Relaxed crystal structures

Li3LuBi2 (P-3m1), relaxed in HSE06:
{"group": "P-3m1", "cell": {"a": 4.6, "c": 7.207}, "sites": [["Li", "1a", 0, 0, 0], ["Li", "2d", "1/3", "2/3", 0.1495], ["Lu", "1b", 0, 0, 0.5], ["Bi", "2d", "1/3", "2/3", 0.7438]]}

LiSrBi (Pnma), relaxed in HSE06:
{"group": "Pnma", "cell": {"a": 8.181, "b": 4.907, "c": 8.629}, "sites": [["Sr", "4c", 0.0041, 0.25, 0.7069], ["Li", "4c", 0.1586, 0.25, 0.0748], ["Bi", "4c", 0.2768, 0.25, 0.4057]]}

Li3CaMg2Bi3 (Imm2), relaxed in HSE06:
{"group": "Imm2", "cell": {"a": 4.889, "b": 14.739, "c": 6.94}, "sites": [["Ca", "2a", 0, 0, 0.005], ["Mg", "4d", 0, 0.3321, 0.0073], ["Bi", "4d", 0, 0.1728, 0.265], ["Bi", "2b", 0, 0.5, 0.233], ["Li", "2a", 0, 0, 0.5056], ["Li", "4d", 0, 0.3264, 0.5126]]}

LiSrBi (P63/mmc), relaxed in HSE06:
{"group": "P6_3/mmc", "cell": {"a": 4.88, "c": 8.563}, "sites": [["Sr", "2a", 0, 0, 0], ["Bi", "2c", "1/3", "2/3", 0.25], ["Li", "2d", "1/3", "2/3", 0.75]]}

Li4BaBi2 (R-3m), relaxed in HSE06:
{"group": "R-3m", "cell": {"a": 4.851, "c": 26.68}, "sites": [["Ba", "3a", 0, 0, 0], ["Bi", "6c", 0, 0, 0.2451], ["Li", "6c", 0, 0, 0.4348], ["Li", "6c", 0, 0, 0.1373]]}

NaLi2Bi (Fm-3m), relaxed in HSE06:
{"group": "Fm-3m", "cell": {"a": 6.942}, "sites": [["Bi", "4a", 0, 0, 0], ["Na", "4b", 0.5, 0.5, 0.5], ["Li", "8c", 0.25, 0.25, 0.25]]}

Li5Mg2Bi3 (Imm2), relaxed in HSE06:
{"group": "Imm2", "cell": {"a": 4.733, "b": 14.252, "c": 6.794}, "sites": [["Li", "2a", 0, 0, -0.0602], ["Mg", "4d", 0, 0.3286, -0.015], ["Bi", "4d", 0, 0.157, 0.2199], ["Bi", "2b", 0, 0.5, 0.2231], ["Li", "2a", 0, 0, 0.5], ["Li", "4d", 0, 0.3282, 0.4568], ["Li", "2b", 0, 0.5, 0.701]]}

LiCaBi (P-62m), relaxed in HSE06:
{"group": "P-62m", "cell": {"a": 7.688, "c": 4.655}, "sites": [["Ca", "3f", 0.5754, 0, 0], ["Li", "3g", 0.2357, 0, 0.5], ["Bi", "1a", 0, 0, 0], ["Bi", "2d", "1/3", "2/3", 0.5]]}

Li5CaMgBi3 (Cm), relaxed in HSE06:
{"group": "Im", "cell": {"a": 14.692, "b": 4.804, "c": 6.984, "beta": 91.26}, "sites": [["Li", "2a", 0, 0, 0.95], ["Ca", "2a", 0.3265, 0, 1.0001], ["Mg", "2a", 0.6696, 0, 1.0034], ["Bi", "2a", 0.151, 0, 0.2448], ["Bi", "2a", 0.8446, 0, 0.2178], ["Bi", "2a", 0.5051, 0, 0.2425], ["Li", "2a", 0.0068, 0, 0.5146], ["Li", "2a", 0.327, 0, 0.4814], ["Li", "2a", 0.6648, 0, 0.4697], ["Li", "2a", 0.5039, 0, 0.6999]]}

LiSrBi (P-62m), relaxed in HSE06:
{"group": "P-62m", "cell": {"a": 8.003, "c": 4.83}, "sites": [["Sr", "3f", 0.576, 0, 0], ["Li", "3g", 0.2353, 0, 0.5], ["Bi", "1a", 0, 0, 0], ["Bi", "2d", "1/3", "2/3", 0.5]]}
